Relaxed crystal structures

In2Sn3Si2 (I4/mmm), relaxed in r2SCAN:
{"group": "I4/mmm", "cell": {"a": 3.308, "c": 32.086}, "sites": [["In", "4e", 0, 0, 0.4217], ["Sn", "2a", 0, 0, 0], ["Sn", "4e", 0, 0, 0.1561], ["Si", "4e", 0, 0, 0.2395]]}

In2Sn3Si2 (Cmcm), relaxed in r2SCAN:
{"group": "Cmcm", "cell": {"a": 3.906, "b": 226.414, "c": 3.953}, "sites": [["Si", "4c", 0, 0.0029, 0.25], ["Si", "4c", 0.5, 0.0089, 0.25], ["Si", "4c", 0.5, 0.0148, 0.75], ["Si", "4c", 0, 0.0207, 0.75], ["Si", "4c", 0, 0.0266, 0.25], ["Si", "4c", 0.5, 0.0326, 0.25], ["Si", "4c", 0.5, 0.0385, 0.75], ["Si", "4c", 0, 0.0444, 0.75], ["Si", "4c", 0, 0.0503, 0.25], ["Si", "4c", 0.5, 0.0562, 0.25], ["Sn", "4c", 0.5, 0.0637, 0.75], ["In", "4c", 0, 0.0712, 0.25], ["Sn", "4c", 0.5, 0.0799, 0.75], ["In", "4c", 0, 0.0868, 0.25], ["Sn", "4c", 0.5, 0.0946, 0.75], ["Sn", "4c", 0, 0.1014, 0.25], ["In", "4c", 0.5, 0.1098, 0.75], ["Sn", "4c", 0, 0.1177, 0.25], ["In", "4c", 0.5, 0.1249, 0.75], ["Sn", "4c", 0, 0.1327, 0.25], ["Sn", "4c", 0.5, 0.1397, 0.75], ["In", "4c", 0, 0.1477, 0.25], ["Sn", "4c", 0.5, 0.1554, 0.75], ["In", "4c", 0, 0.1628, 0.25], ["Sn", "4c", 0.5, 0.1707, 0.75], ["Sn", "4c", 0, 0.1777, 0.25], ["In", "4c", 0.5, 0.1856, 0.75], ["Sn", "4c", 0, 0.1932, 0.25], ["In", "4c", 0.5, 0.2007, 0.75], ["Sn", "4c", 0, 0.2086, 0.25], ["Sn", "4c", 0.5, 0.2156, 0.75], ["In", "4c", 0, 0.2235, 0.25], ["Sn", "4c", 0.5, 0.231, 0.75], ["In", "4c", 0, 0.2386, 0.25], ["Sn", "4c", 0.5, 0.2465, 0.75]]}

In2Sn3Si2 (P1), relaxed in r2SCAN:
{"group": "P1", "cell": {"a": 7.911, "b": 7.921, "c": 40.917, "alpha": 88.09, "beta": 92.19, "gamma": 120.21}, "sites": [["Sn", "1a", 0, 0, 0.988], ["Si", "1a", 0.5044, -0.0046, -0.0031], ["Si", "1a", 0.0014, 0.4989, -0.0037], ["Si", "1a", 0.4984, 0.4921, -0.0043], ["Si", "1a", 0.3379, 0.6594, 0.0148], ["Si", "1a", 0.8292, 0.6519, 0.0127], ["Si", "1a", 0.3476, 0.1627, 0.0138], ["Si", "1a", 0.8361, 0.1707, 0.0143], ["Si", "1a", 0.3476, 0.6559, 0.0721], ["Si", "1a", 0.8422, 0.6589, 0.071], ["Si", "1a", 0.3494, 0.1512, 0.0717], ["Si", "1a", 0.8544, 0.1641, 0.0721], ["Si", "1a", 0.6855, 0.3241, 0.0902], ["Si", "1a", 0.1937, 0.3216, 0.0901], ["Si", "1a", 0.6835, 0.8306, 0.0897], ["Si", "1a", 0.1758, 0.8129, 0.0896], ["Si", "1a", 0.6944, 0.3186, 0.1483], ["Si", "1a", 0.2187, 0.3278, 0.1479], ["Si", "1a", 0.6822, 0.831, 0.1473], ["Si", "1a", 0.1795, 0.7916, 0.1473], ["Si", "1a", 0.5045, -0.0185, 0.1658], ["Si", "1a", 0.0317, 0.4582, 0.1662], ["Si", "1a", 0.5546, 0.5083, 0.1662], ["Sn", "1a", 0.0302, -0.0209, 0.1733], ["Sn", "1a", 0.387, -0.0159, 0.227], ["Sn", "1a", 0.0394, 0.3275, 0.2277], ["Sn", "1a", 0.701, 0.6377, 0.2271], ["Sn", "1a", 0.7164, -0.0228, 0.2532], ["Sn", "1a", 0.0485, 0.6534, 0.2539], ["Sn", "1a", 0.3729, 0.3088, 0.2532], ["Sn", "1a", 0.7279, -0.0294, 0.3229], ["Sn", "1a", 0.0558, 0.6435, 0.3235], ["Sn", "1a", 0.3822, 0.2976, 0.323], ["Sn", "1a", 0.0584, -0.0323, 0.3495], ["Sn", "1a", 0.3924, 0.6344, 0.3464], ["Sn", "1a", 0.7247, 0.3006, 0.3464], ["Sn", "1a", 0.0688, -0.0393, 0.4184], ["Sn", "1a", 0.4028, 0.6282, 0.416], ["Sn", "1a", 0.7361, 0.294, 0.4162], ["Sn", "1a", 0.4072, -0.0421, 0.4411], ["Sn", "1a", 0.0738, 0.2941, 0.4412], ["Sn", "1a", 0.7362, 0.6218, 0.4411], ["Sn", "1a", 0.415, -0.0487, 0.5106], ["Sn", "1a", 0.0864, 0.2865, 0.5107], ["Sn", "1a", 0.7479, 0.6171, 0.5106], ["Sn", "1a", 0.7529, -0.0496, 0.5339], ["Sn", "1a", 0.0841, 0.6137, 0.5347], ["Sn", "1a", 0.4219, 0.2816, 0.5359], ["Sn", "1a", 0.7633, -0.0532, 0.6031], ["Sn", "1a", 0.0905, 0.5973, 0.6042], ["Sn", "1a", 0.4349, 0.2704, 0.6059], ["Sn", "1a", 0.0943, -0.0696, 0.6269], ["Sn", "1a", 0.4356, 0.6062, 0.6273], ["Sn", "1a", 0.7695, 0.2653, 0.6342], ["In", "1a", 0.0756, -0.0357, 0.6952], ["In", "1a", 0.4391, 0.6462, 0.6962], ["In", "1a", 0.5223, 0.0612, 0.6983], ["In", "1a", 0.3829, 0.2938, 0.7373], ["In", "1a", 0.9967, 0.2959, 0.6985], ["In", "1a", 0.7727, 1.3054, 0.7599], ["In", "1a", 0.1401, 0.6793, 0.7381], ["In", "1a", 0.0185, 0.0989, 0.7786], ["In", "1a", 0.5573, 0.2029, 0.8262], ["In", "1a", 0.5329, 0.8682, 0.7761], ["In", "1a", 0.7629, 0.6998, 0.7442], ["In", "1a", 0.4283, 0.4785, 0.8082], ["In", "1a", 0.0269, 0.4153, 0.8256], ["In", "1a", 0.909, 0.9746, 0.85], ["In", "1a", 0.1544, 0.837, 0.8115], ["In", "1a", 0.4626, 0.7794, 0.8588], ["In", "1a", 0.7015, 0.5457, 0.8796], ["In", "1a", 0.1555, -0.1457, 0.8893], ["In", "1a", 0.7771, 0.2055, 0.8888], ["In", "1a", 0.0991, 0.1461, 0.9219], ["In", "1a", 0.4949, -0.0817, 0.9345], ["In", "1a", 0.0504, 0.5192, 0.9332], ["Sn", "1a", 0.4507, 0.5244, 0.9321]]}

In2Sn3Si2 (Pm), relaxed in r2SCAN:
{"group": "Pm", "cell": {"a": 6.637, "b": 4.266, "c": 70.888, "beta": 88.71}, "sites": [["Si", "1a", 0, 0, 0], ["Si", "1b", 0.4928, 0.5, 0.0005], ["Si", "1a", 0.3356, 0, 0.0109], ["Si", "1b", 0.8372, 0.5, 0.0094], ["Si", "1a", 0.3336, 0, 0.044], ["Si", "1b", 0.8338, 0.5, 0.043], ["Si", "1a", 0.6757, 0, 0.0534], ["Si", "1b", 0.1727, 0.5, 0.0538], ["Si", "1a", 0.67, 0, 0.0866], ["Si", "1b", 0.1677, 0.5, 0.0871], ["Si", "1a", 0.0081, 0, 0.0972], ["Si", "1b", 0.5109, 0.5, 0.0967], ["Si", "1a", 0.0028, 0, 0.1305], ["Si", "1b", 0.5062, 0.5, 0.13], ["Si", "1a", 0.3457, 0, 0.1396], ["Si", "1b", 0.8447, 0.5, 0.1409], ["Si", "1a", 0.34, 0, 0.1727], ["Si", "1b", 0.8379, 0.5, 0.1745], ["Si", "1a", 0.6769, 0, 0.1839], ["Si", "1b", 0.182, 0.5, 0.1832], ["Sn", "1a", 0.5578, 0, 0.2193], ["Sn", "1b", 0.287, 0.5, 0.2187], ["Sn", "1a", 0.783, 0, 0.2522], ["Sn", "1b", 0.0495, 0.5, 0.2519], ["Sn", "1a", 0.5417, 0, 0.2853], ["Sn", "1b", 0.2742, 0.5, 0.2851], ["Sn", "1a", 0.7663, 0, 0.3186], ["Sn", "1b", 0.0339, 0.5, 0.3185], ["Sn", "1a", 0.5259, 0, 0.352], ["Sn", "1b", 0.258, 0.5, 0.3519], ["Sn", "1a", 0.7501, 0, 0.3853], ["Sn", "1b", 0.018, 0.5, 0.3853], ["Sn", "1a", 0.51, 0, 0.4187], ["Sn", "1b", 0.2421, 0.5, 0.4187], ["Sn", "1a", 0.7341, 0, 0.452], ["Sn", "1b", 0.0021, 0.5, 0.4521], ["Sn", "1a", 0.494, 0, 0.4854], ["Sn", "1b", 0.226, 0.5, 0.4855], ["Sn", "1a", 0.718, 0, 0.5188], ["Sn", "1b", -0.0138, 0.5, 0.5189], ["Sn", "1a", 0.4783, 0, 0.5522], ["Sn", "1b", 0.2097, 0.5, 0.5523], ["Sn", "1a", 0.7019, 0, 0.5856], ["Sn", "1b", -0.0296, 0.5, 0.5858], ["Sn", "1a", 0.4621, 0, 0.619], ["Sn", "1b", 0.1931, 0.5, 0.6193], ["Sn", "1a", 0.6855, 0, 0.6523], ["Sn", "1b", -0.0446, 0.5, 0.6529], ["Sn", "1a", 0.4458, 0, 0.6857], ["Sn", "1b", 0.1748, 0.5, 0.6866], ["In", "1a", 0.644, 0, 0.7207], ["In", "1b", -0.0558, 0.5, 0.721], ["In", "1a", 0.2321, 0, 0.7408], ["In", "1a", 0.6554, 0, 0.7633], ["In", "1b", 0.3821, 0.5, 0.7807], ["In", "1b", 0.9788, 0.5, 0.7641], ["In", "1a", 0.0174, 0, 0.7981], ["In", "1a", 0.5653, 0, 0.8084], ["In", "1b", 0.244, 0.5, 0.8235], ["In", "1b", 0.7944, 0.5, 0.8341], ["In", "1a", -0.152, 0, 0.8674], ["In", "1a", 0.4364, 0, 0.8512], ["In", "1b", 0.1584, 0.5, 0.8689], ["In", "1b", 0.571, 0.5, 0.8886], ["In", "1a", -0.1663, 0, 0.9113], ["In", "1a", 0.4229, 0, 0.9325], ["In", "1b", 0.1722, 0.5, 0.9124], ["In", "1b", 0.8162, 0.5, 0.9442], ["In", "1a", 0.06, 0, 0.963], ["In", "1b", 0.4144, 0.5, 0.9639]]}

In2Sn3Si2 (P1), no spin, relaxed in r2SCAN:
{"group": "P1", "cell": {"a": 7.902, "b": 7.913, "c": 41.189, "alpha": 87.24, "beta": 93.99, "gamma": 120.24}, "sites": [["Si", "1a", 0.504, -0.005, -0.0031], ["Si", "1a", 0.0053, 0.4966, -0.0041], ["Si", "1a", 0.5021, 0.4922, -0.0047], ["Si", "1a", 0.3449, 0.659, 0.0147], ["Si", "1a", 0.8371, 0.6513, 0.0116], ["Si", "1a", 0.3501, 0.1633, 0.0137], ["Si", "1a", 0.8386, 0.1687, 0.0141], ["Si", "1a", 0.3655, 0.656, 0.0717], ["Si", "1a", 0.8625, 0.6589, 0.0693], ["Si", "1a", 0.3601, 0.1536, 0.0714], ["Si", "1a", 0.8637, 0.1618, 0.0717], ["Si", "1a", 0.6994, 0.3268, 0.0892], ["Si", "1a", 0.2035, 0.3223, 0.0901], ["Si", "1a", 0.7073, 0.8257, 0.0886], ["Si", "1a", 0.1989, 0.8149, 0.0889], ["Si", "1a", 0.713, 0.3212, 0.1468], ["Si", "1a", 0.2269, 0.3302, 0.1477], ["Si", "1a", 0.7151, 0.8187, 0.1458], ["Si", "1a", 0.2202, 0.7983, 0.1463], ["Si", "1a", 0.5557, -0.0183, 0.1617], ["Si", "1a", 0.0482, 0.4684, 0.1666], ["Si", "1a", 0.5599, 0.4965, 0.1666], ["Sn", "1a", 0.0714, -0.0191, 0.1709], ["Sn", "1a", 0.2358, -0.0238, 0.2351], ["Sn", "1a", -0.0366, 0.3436, 0.2286], ["Sn", "1a", 0.5929, 0.6074, 0.2286], ["Sn", "1a", 0.5939, -0.0245, 0.2252], ["Sn", "1a", -0.0696, 0.6305, 0.2612], ["Sn", "1a", 0.2723, 0.3136, 0.2618], ["Sn", "1a", 0.6095, -0.0319, 0.3132], ["Sn", "1a", -0.0544, 0.6281, 0.3298], ["Sn", "1a", 0.2838, 0.303, 0.3304], ["Sn", "1a", -0.0667, -0.0375, 0.3483], ["Sn", "1a", 0.3087, 0.6539, 0.3494], ["Sn", "1a", 0.619, 0.2731, 0.3497], ["Sn", "1a", -0.0284, -0.0439, 0.4176], ["Sn", "1a", 0.3118, 0.6276, 0.4185], ["Sn", "1a", 0.6421, 0.2859, 0.4189], ["Sn", "1a", 0.3116, -0.0466, 0.443], ["Sn", "1a", -0.0136, 0.2884, 0.4427], ["Sn", "1a", 0.6492, 0.6186, 0.4426], ["Sn", "1a", 0.3343, -0.0527, 0.5121], ["Sn", "1a", 0.0093, 0.2821, 0.5119], ["Sn", "1a", 0.6705, 0.6133, 0.5118], ["Sn", "1a", 0.6776, -0.0535, 0.5349], ["Sn", "1a", 0.0092, 0.6083, 0.5362], ["Sn", "1a", 0.3488, 0.2787, 0.5375], ["Sn", "1a", 0.7, -0.0565, 0.6039], ["Sn", "1a", 0.0277, 0.5933, 0.6054], ["Sn", "1a", 0.373, 0.2674, 0.6071], ["Sn", "1a", 0.0347, -0.0731, 0.6277], ["Sn", "1a", 0.3772, 0.6034, 0.6284], ["Sn", "1a", 0.7119, 0.2615, 0.6352], ["In", "1a", 0.0271, -0.0393, 0.6957], ["In", "1a", 0.3897, 0.6417, 0.697], ["In", "1a", 0.474, 0.0573, 0.6991], ["In", "1a", 0.3409, 0.2899, 0.7381], ["In", "1a", 0.9478, 0.2918, 0.6992], ["In", "1a", 0.7346, 0.3018, 0.7606], ["In", "1a", 0.0981, 0.6755, 0.7387], ["In", "1a", -0.0167, 0.0949, 0.7792], ["In", "1a", 0.5312, 0.201, 0.8267], ["In", "1a", 0.4968, 0.8644, 0.7765], ["In", "1a", 0.7225, 0.6971, 0.7445], ["In", "1a", 0.3996, 0.477, 0.8088], ["In", "1a", 0, 0.4118, 0.8259], ["In", "1a", 0.8865, 0.9717, 0.8503], ["In", "1a", 0.126, 0.8341, 0.812], ["In", "1a", 0.4411, 0.7768, 0.8593], ["In", "1a", 0.6843, 0.5431, 0.8799], ["In", "1a", 0.139, 0.8515, 0.8895], ["In", "1a", 0.7611, 0.2027, 0.889], ["In", "1a", 0.0907, 0.1453, 0.9219], ["In", "1a", 0.486, -0.0816, 0.9348], ["In", "1a", 0.0432, 0.5164, 0.9331], ["Sn", "1a", 0.4441, 0.5246, 0.9321], ["Sn", "1a", -0.0007, 0, 0.9875]]}

In2Sn3Si2 (P1), relaxed in r2SCAN:
{"group": "P1", "cell": {"a": 7.896, "b": 7.88, "c": 41.367, "alpha": 87.01, "beta": 93.98, "gamma": 120.2}, "sites": [["Si", "1a", 0.504, -0.005, -0.0041], ["Si", "1a", 0.006, 0.5002, -0.0056], ["Si", "1a", 0.5022, 0.4971, -0.0053], ["Si", "1a", 0.004, 0.0044, -0.0072], ["Si", "1a", 0.3429, 0.66, 0.014], ["Si", "1a", 0.8438, 0.6671, 0.0104], ["Si", "1a", 0.34, 0.1605, 0.0122], ["Si", "1a", 0.8445, 0.1654, 0.013], ["Si", "1a", 0.3631, 0.6543, 0.0708], ["Si", "1a", 0.8604, 0.6589, 0.0682], ["Si", "1a", 0.3584, 0.1531, 0.0696], ["Si", "1a", 0.8619, 0.1605, 0.0706], ["Si", "1a", 0.6961, 0.325, 0.0877], ["Si", "1a", 0.2011, 0.3189, 0.0889], ["Si", "1a", 0.7044, 0.8236, 0.0879], ["Si", "1a", 0.1968, 0.8152, 0.0874], ["Si", "1a", 0.6987, 0.3147, 0.145], ["Si", "1a", 0.2323, 0.3208, 0.1459], ["Si", "1a", 0.7119, 0.8152, 0.145], ["Si", "1a", 0.2274, 0.8136, 0.1441], ["Si", "1a", 0.5547, -0.0186, 0.161], ["Si", "1a", 0.556, 0.4905, 0.1658], ["Sn", "1a", 0.0475, 0.4671, 0.1703], ["Sn", "1a", 0.0659, -0.0246, 0.1708], ["Sn", "1a", 0.2158, -0.047, 0.2352], ["Sn", "1a", -0.0624, 0.3131, 0.2349], ["Sn", "1a", 0.5732, 0.5862, 0.2282], ["Sn", "1a", 0.5719, -0.0465, 0.2242], ["Sn", "1a", -0.0925, 0.6137, 0.2631], ["Sn", "1a", 0.2603, 0.2909, 0.2634], ["Sn", "1a", 0.5984, -0.0432, 0.3143], ["Sn", "1a", -0.0672, 0.6177, 0.3315], ["Sn", "1a", 0.2753, 0.2889, 0.3319], ["Sn", "1a", -0.0793, -0.0478, 0.35], ["Sn", "1a", 0.2963, 0.6407, 0.3501], ["Sn", "1a", 0.6096, 0.2591, 0.3516], ["Sn", "1a", -0.0403, -0.0575, 0.4189], ["Sn", "1a", 0.2991, 0.6129, 0.419], ["Sn", "1a", 0.6311, 0.2718, 0.4203], ["Sn", "1a", 0.2991, -0.0617, 0.4439], ["Sn", "1a", -0.0249, 0.2746, 0.4441], ["Sn", "1a", 0.6359, 0.6041, 0.4436], ["Sn", "1a", 0.321, -0.0689, 0.5127], ["Sn", "1a", -0.0032, 0.2658, 0.5129], ["Sn", "1a", 0.6563, 0.5965, 0.5125], ["Sn", "1a", 0.6635, -0.0703, 0.5357], ["Sn", "1a", -0.0048, 0.5921, 0.5368], ["Sn", "1a", 0.3354, 0.2615, 0.5386], ["Sn", "1a", 0.6858, -0.0734, 0.6043], ["Sn", "1a", 0.0127, 0.5746, 0.6056], ["Sn", "1a", 0.3593, 0.2493, 0.608], ["Sn", "1a", 0.0191, -0.0923, 0.6281], ["Sn", "1a", 0.362, 0.5859, 0.6287], ["Sn", "1a", 0.6982, 0.2439, 0.6358], ["In", "1a", -0.0049, -0.0682, 0.6955], ["In", "1a", 0.3678, 0.6135, 0.697], ["In", "1a", 0.4513, 0.0294, 0.7013], ["In", "1a", 0.3131, 0.2601, 0.7375], ["In", "1a", 0.9155, 0.2617, 0.7005], ["In", "1a", 0.7081, 0.2805, 0.764], ["In", "1a", 0.0692, 0.6459, 0.7369], ["In", "1a", -0.0362, 0.0706, 0.7797], ["In", "1a", 0.4821, 0.1548, 0.8339], ["In", "1a", 0.4594, 0.8446, 0.7789], ["In", "1a", 0.6942, 0.6764, 0.7464], ["In", "1a", 0.389, 0.449, 0.807], ["In", "1a", -0.026, 0.3639, 0.8273], ["In", "1a", 0.8237, 0.8987, 0.8475], ["In", "1a", 0.0818, 0.7821, 0.8117], ["In", "1a", 0.3833, 0.7041, 0.8621], ["In", "1a", 0.6908, 0.5111, 0.8847], ["In", "1a", 0.1495, 0.8854, 0.8889], ["In", "1a", 0.7668, 0.168, 0.8893], ["In", "1a", 0.0684, 0.1187, 0.9307], ["In", "1a", 0.4788, -0.0913, 0.9347], ["In", "1a", 0.037, 0.5212, 0.931], ["Sn", "1a", 0.4291, 0.5071, 0.9318]]}

In2Sn3Si2 (Cmc21), relaxed in r2SCAN:
{"group": "Cmc2_1", "cell": {"a": 4.352, "b": 12.648, "c": 13.896}, "sites": [["In", "4a", 0, 0.3042, 0.255], ["In", "4a", 0, 0.2472, 0.5666], ["Sn", "4a", 0, 0.7502, 0.4307], ["Si", "4a", 0, 0.5706, 0.3312], ["Si", "4a", 0, 0.4262, 0.6627], ["Sn", "4a", 0, 0.024, 0.6026], ["Sn", "4a", 0, 0.9777, 0.3992]]}

In2Sn3Si2 (P1), relaxed in r2SCAN:
{"group": "P1", "cell": {"a": 7.865, "b": 7.829, "c": 41.852, "alpha": 86.8, "beta": 94.43, "gamma": 120.06}, "sites": [["Si", "1a", 0.504, -0.005, -0.0041], ["Si", "1a", 0.0046, 0.4988, -0.0052], ["Si", "1a", 0.5017, 0.4972, -0.0055], ["Si", "1a", 0.003, 0.0048, -0.006], ["Si", "1a", 0.343, 0.6595, 0.014], ["Si", "1a", 0.8432, 0.6663, 0.0108], ["Si", "1a", 0.3408, 0.1608, 0.0125], ["Si", "1a", 0.8437, 0.1651, 0.0138], ["Si", "1a", 0.3652, 0.6536, 0.0702], ["Si", "1a", 0.8619, 0.6575, 0.0678], ["Si", "1a", 0.3612, 0.1529, 0.0692], ["Si", "1a", 0.8632, 0.1597, 0.0707], ["Si", "1a", 0.6986, 0.3244, 0.0876], ["Si", "1a", 0.2037, 0.3183, 0.0885], ["Si", "1a", 0.7066, 0.8221, 0.0875], ["Si", "1a", 0.199, 0.8144, 0.0869], ["Si", "1a", 0.7037, 0.3138, 0.1441], ["Si", "1a", 0.2375, 0.3198, 0.1449], ["Si", "1a", 0.7161, 0.8129, 0.1439], ["Si", "1a", 0.2319, 0.8126, 0.1429], ["Si", "1a", 0.5596, -0.0203, 0.16], ["Si", "1a", 0.5613, 0.4886, 0.165], ["Sn", "1a", 0.0533, 0.4661, 0.1695], ["Sn", "1a", 0.0706, -0.0262, 0.1699], ["Sn", "1a", 0.2235, -0.0489, 0.2336], ["Sn", "1a", -0.0544, 0.3115, 0.2333], ["Sn", "1a", 0.5809, 0.5843, 0.2267], ["Sn", "1a", 0.5793, -0.0478, 0.2223], ["Sn", "1a", -0.0836, 0.6123, 0.2615], ["Sn", "1a", 0.2701, 0.29, 0.2618], ["Sn", "1a", 0.6088, -0.0451, 0.3119], ["Sn", "1a", -0.0556, 0.616, 0.3292], ["Sn", "1a", 0.2873, 0.2877, 0.3294], ["Sn", "1a", -0.0672, -0.0481, 0.3477], ["Sn", "1a", 0.31, 0.6408, 0.3481], ["Sn", "1a", 0.6223, 0.2567, 0.3494], ["Sn", "1a", -0.024, -0.0573, 0.4157], ["Sn", "1a", 0.3143, 0.6116, 0.4161], ["Sn", "1a", 0.6463, 0.2705, 0.4173], ["Sn", "1a", 0.3155, -0.0625, 0.4411], ["Sn", "1a", -0.0087, 0.2741, 0.4414], ["Sn", "1a", 0.6539, 0.6047, 0.4405], ["Sn", "1a", 0.3395, -0.0703, 0.5091], ["Sn", "1a", 0.015, 0.2651, 0.5093], ["Sn", "1a", 0.6784, 0.5975, 0.5084], ["Sn", "1a", 0.683, -0.0717, 0.5322], ["Sn", "1a", 0.0163, 0.5917, 0.5339], ["Sn", "1a", 0.3575, 0.2641, 0.5341], ["Sn", "1a", 0.7054, -0.0773, 0.6], ["Sn", "1a", 0.0382, 0.5754, 0.602], ["Sn", "1a", 0.3822, 0.2522, 0.6023], ["Sn", "1a", 0.0453, -0.0871, 0.6231], ["Sn", "1a", 0.3872, 0.5842, 0.6262], ["Sn", "1a", 0.7184, 0.2416, 0.6307], ["In", "1a", 0.0643, -0.0386, 0.6895], ["In", "1a", 0.3756, 0.5947, 0.694], ["In", "1a", 0.4838, 0.0333, 0.6948], ["In", "1a", 0.3867, 0.2851, 0.7388], ["In", "1a", 0.9441, 0.2658, 0.6941], ["In", "1a", 0.7474, 0.2238, 0.7587], ["In", "1a", 0.0713, 0.645, 0.7308], ["In", "1a", 0.0576, 0.0979, 0.7854], ["In", "1a", 0.3896, 0.1335, 0.8406], ["In", "1a", 0.368, 0.8758, 0.7853], ["In", "1a", 0.7385, 0.8256, 0.7345], ["In", "1a", 0.437, 0.5187, 0.8046], ["In", "1a", -0.0063, 0.3713, 0.8293], ["In", "1a", 0.8303, 0.879, 0.8447], ["In", "1a", -0.1424, 0.6229, 0.7916], ["In", "1a", 0.3803, 0.7257, 0.8619], ["In", "1a", 0.6755, 0.4914, 0.8851], ["In", "1a", 0.1228, 0.8655, 0.8927], ["In", "1a", 0.7608, 0.1511, 0.8864], ["In", "1a", 0.0533, 0.1086, 0.9328], ["In", "1a", 0.4812, -0.0902, 0.9351], ["In", "1a", 0.0289, 0.5038, 0.9322], ["Sn", "1a", 0.4229, 0.4998, 0.9321]]}

In2Sn3Si2 (P-1), relaxed in r2SCAN:
{"group": "P-1", "cell": {"a": 5.439, "b": 6.807, "c": 22.238, "alpha": 92.1, "beta": 93.21, "gamma": 109.23}, "sites": [["In", "2i", 0.0105, 0.1496, 0.213], ["In", "2i", 0.0424, 0.095, 0.0635], ["In", "2i", 0.4497, 0.6132, 0.7944], ["In", "2i", 0.4544, 0.2733, 0.9786], ["Sn", "2i", 0.1325, 0.5673, 0.6832], ["Sn", "2i", 0.1326, 0.1633, 0.3691], ["Sn", "2i", 0.2065, 0.6017, 0.9057], ["Sn", "2i", 0.2259, 0.7814, 0.1144], ["Sn", "2i", 0.2777, 0.8191, 0.3282], ["Sn", "2i", 0.453, 0.1944, 0.7773], ["Si", "2i", 0.1323, 0.9613, 0.5376], ["Si", "2i", 0.203, 0.6486, 0.5083], ["Si", "2i", 0.4179, 0.5636, 0.5927], ["Si", "2i", 0.4954, 0.7457, 0.4298]]}
